Relaxed surfaces of Ti29N35 (P-1)

Miller indices refer to the conventional cell with roughly a = 6.6 Å, b = 6.6 Å, c = 14.7 Å, alpha = 97.8°, beta = 92.6°, gamma = 90.0°. A slab's termination, or an adsorbate's site, needn't be the most stable one. Unless it was free, the lattice is the bulk crystal's, which may come from another functional.

A (001) slab with H added as an adsorbate (1 H, 35 N and 29 Ti atoms), relaxed in RPBE with the first 37 atoms held:
65
Lattice="6.7077 0 0 0.0015 6.7112 0 0 0 27.3523" pbc="T T F"
N 1.338 0.674 5.913
N 3.973 1.874 6.145
N 0.141 3.314 6.148
N 2.54 4.747 6.148
Ti 6.064 1.374 6.225
Ti 2.043 2.67 6.227
Ti 0.644 5.395 6.216
N 5.41 6.188 6.152
Ti 3.323 6.697 6.227
N 5.985 1.398 8.18
Ti 4.02 2.104 8.21
N 2.058 2.747 8.18
Ti 6.622 3.356 8.201
N 4.695 4.032 8.222
Ti 2.773 4.707 8.203
N 0.622 5.321 8.168
Ti 5.365 5.957 8.196
N 3.409 6.673 8.182
Ti 0.607 5.39 10.246
Ti 6.058 1.404 10.279
N 4 1.932 10.297
Ti 2.076 2.694 10.278
N 0.09 3.346 10.31
N 2.598 4.726 10.307
N 5.389 6.136 10.308
Ti 3.329 6.648 10.284
N 1.341 0.677 10.386
N 3.346 0.01 12.425
N 6.036 1.352 12.426
Ti 4.062 2.085 12.374
N 2.018 2.694 12.428
Ti 0.002 3.428 12.424
Ti 2.683 4.708 12.426
N 0.662 5.38 12.365
Ti 5.364 5.987 12.428
Ti 1.302 0.619 12.478
N 4.704 4.036 12.487
N 1.36 0.767 14.549
N 4.022 2.022 14.457
N 6.685 3.284 14.537
N 2.763 4.69 14.537
N 5.28 6.066 14.535
Ti 3.28 0.01 14.576
Ti 6.019 1.287 14.578
Ti 2.031 2.775 14.569
Ti 4.769 4.028 14.606
Ti 1.345 0.596 16.606
Ti 6.707 3.457 16.613
Ti 2.594 4.705 16.609
N 0.671 5.381 16.61
Ti 5.452 6.057 16.611
N 6.084 1.304 16.688
N 1.961 2.744 16.688
N 4.744 4.088 16.702
N 3.306 6.671 16.688
Ti 6.116 1.27 18.622
Ti 1.934 2.778 18.621
Ti 4.78 4.12 18.63
Ti 3.269 6.644 18.621
N 1.361 0.833 18.738
N 6.69 3.219 18.736
N 2.831 4.692 18.736
N 5.218 6.073 18.739
N 4.024 2.025 19.229
H 4.022 2.02 20.265

A (001) slab with H added as an adsorbate (1 H, 35 N and 29 Ti atoms), relaxed in RPBE with the first 37 atoms held:
65
Lattice="6.7077 0 0 0.0015 6.7112 0 0 0 27.3523" pbc="T T F"
N 1.338 0.674 5.913
N 3.973 1.874 6.145
N 0.141 3.314 6.148
N 2.54 4.747 6.148
Ti 6.064 1.374 6.225
Ti 2.043 2.67 6.227
Ti 0.644 5.395 6.216
N 5.41 6.188 6.152
Ti 3.323 6.697 6.227
N 5.985 1.398 8.18
Ti 4.02 2.104 8.21
N 2.058 2.747 8.18
Ti 6.622 3.356 8.201
N 4.695 4.032 8.222
Ti 2.773 4.707 8.203
N 0.622 5.321 8.168
Ti 5.365 5.957 8.196
N 3.409 6.673 8.182
Ti 0.607 5.39 10.246
Ti 6.058 1.404 10.279
N 4 1.932 10.297
Ti 2.076 2.694 10.278
N 0.09 3.346 10.31
N 2.598 4.726 10.307
N 5.389 6.136 10.308
Ti 3.329 6.648 10.284
N 1.341 0.677 10.386
N 3.346 0.01 12.425
N 6.036 1.352 12.426
Ti 4.062 2.085 12.374
N 2.018 2.694 12.428
Ti 0.002 3.428 12.424
Ti 2.683 4.708 12.426
N 0.662 5.38 12.365
Ti 5.364 5.987 12.428
Ti 1.302 0.619 12.478
N 4.704 4.036 12.487
N 4.021 2.025 14.46
N 6.687 3.285 14.542
N 2.763 4.686 14.54
N 5.281 6.067 14.538
Ti 3.281 0 14.581
N 1.359 0.761 14.554
Ti 6.013 1.297 14.572
Ti 2.036 2.772 14.576
Ti 4.766 4.025 14.609
Ti 1.334 0.589 16.591
Ti 6.708 3.45 16.638
Ti 2.59 4.7 16.622
N 0.672 5.392 16.637
Ti 5.459 6.064 16.613
N 6.075 1.323 16.664
N 1.957 2.717 16.704
N 4.74 4.099 16.684
N 3.309 6.664 16.678
Ti 5.911 1.393 18.602
Ti 2.071 2.756 18.644
Ti 4.75 4.063 18.621
Ti 3.366 6.694 18.608
N 6.633 3.233 18.717
N 2.798 4.642 18.744
N 5.218 6.099 18.739
N 1.325 0.771 18.848
N 4.001 2.023 18.918
H 1.057 6.596 19.3

A (001) slab with Cl added as an adsorbate (1 Cl, 35 N and 29 Ti atoms), relaxed in RPBE with the first 37 atoms held:
65
Lattice="6.7077 0 0 0.0015 6.7112 0 0 0 27.3523" pbc="T T F"
N 1.338 0.674 5.913
N 3.973 1.874 6.145
N 0.141 3.314 6.148
N 2.54 4.747 6.148
Ti 6.064 1.374 6.225
Ti 2.043 2.67 6.227
Ti 0.644 5.395 6.216
N 5.41 6.188 6.152
Ti 3.323 6.697 6.227
N 5.985 1.398 8.18
Ti 4.02 2.104 8.21
N 2.058 2.747 8.18
Ti 6.622 3.356 8.201
N 4.695 4.032 8.222
Ti 2.773 4.707 8.203
N 0.622 5.321 8.168
Ti 5.365 5.957 8.196
N 3.409 6.673 8.182
Ti 0.607 5.39 10.246
Ti 6.058 1.404 10.279
N 4 1.932 10.297
Ti 2.076 2.694 10.278
N 0.09 3.346 10.31
N 2.598 4.726 10.307
N 5.389 6.136 10.308
Ti 3.329 6.648 10.284
N 1.341 0.677 10.386
N 3.346 0.01 12.425
N 6.036 1.352 12.426
Ti 4.062 2.085 12.374
N 2.018 2.694 12.428
Ti 0.002 3.428 12.424
Ti 2.683 4.708 12.426
N 0.662 5.38 12.365
Ti 5.364 5.987 12.428
Ti 1.302 0.619 12.478
N 4.704 4.036 12.487
N 4.016 2.039 14.468
N 6.68 3.266 14.545
N 2.769 4.685 14.545
N 5.271 6.089 14.535
N 1.36 0.765 14.56
Ti 6.03 1.292 14.588
Ti 2.04 2.772 14.579
Ti 4.752 4.004 14.616
Ti 3.291 6.71 14.568
Ti 1.347 0.582 16.629
N 4.782 4.123 16.634
N 6.11 1.294 16.675
N 1.952 2.751 16.67
Ti 6.66 3.488 16.719
Ti 2.62 4.688 16.663
N 0.672 5.376 16.653
Ti 5.416 6.042 16.705
N 3.307 6.659 16.687
Ti 3.325 0.018 18.643
Ti 6.099 1.277 18.647
Ti 2.05 2.737 18.629
N 1.386 0.828 18.709
N 6.679 3.21 18.693
N 2.863 4.643 18.678
N 5.227 6.208 18.671
N 4.004 2.058 18.974
Ti 4.72 3.884 19.05
Cl 4.913 4.224 21.301

A (001) slab (35 N and 29 Ti atoms), relaxed in RPBE with the first 37 atoms held:
64
Lattice="6.7077 0 0 0.0015 6.7112 0 0 0 27.3523" pbc="T T F"
N 1.338 0.674 5.913
N 3.973 1.874 6.145
N 0.141 3.314 6.148
N 2.54 4.747 6.148
Ti 6.064 1.374 6.225
Ti 2.043 2.67 6.227
Ti 0.644 5.395 6.216
N 5.41 6.188 6.152
Ti 3.323 6.697 6.227
N 5.985 1.398 8.18
Ti 4.02 2.104 8.21
N 2.058 2.747 8.18
Ti 6.622 3.356 8.201
N 4.695 4.032 8.222
Ti 2.773 4.707 8.203
N 0.622 5.321 8.168
Ti 5.365 5.957 8.196
N 3.409 6.673 8.182
Ti 0.607 5.39 10.246
Ti 6.058 1.404 10.279
N 4 1.932 10.297
Ti 2.076 2.694 10.278
N 0.09 3.346 10.31
N 2.598 4.726 10.307
N 5.389 6.136 10.308
Ti 3.329 6.648 10.284
N 1.341 0.677 10.386
N 3.346 0.01 12.425
N 6.036 1.352 12.426
Ti 4.062 2.085 12.374
N 2.018 2.694 12.428
Ti 0.002 3.428 12.424
Ti 2.683 4.708 12.426
N 0.662 5.38 12.365
Ti 5.364 5.987 12.428
Ti 1.302 0.619 12.478
N 4.704 4.036 12.487
N 4.02 2.032 14.466
N 6.681 3.283 14.545
N 2.764 4.694 14.546
N 5.275 6.075 14.543
Ti 3.282 0.011 14.575
N 1.36 0.776 14.557
Ti 6.017 1.301 14.575
Ti 2.036 2.772 14.571
Ti 4.755 4.025 14.608
Ti 1.339 0.614 16.642
Ti 2.587 4.716 16.645
N 0.665 5.393 16.63
N 6.084 1.313 16.673
N 1.955 2.75 16.671
Ti 6.706 3.475 16.658
N 4.74 4.1 16.683
Ti 5.441 6.069 16.652
N 3.302 6.671 16.675
Ti 3.31 0.013 18.624
Ti 6.014 1.339 18.626
Ti 2.06 2.724 18.625
Ti 4.723 4.009 18.641
N 1.377 0.848 18.713
N 6.646 3.245 18.7
N 2.82 4.693 18.713
N 5.218 6.123 18.701
N 4.015 2.061 18.939
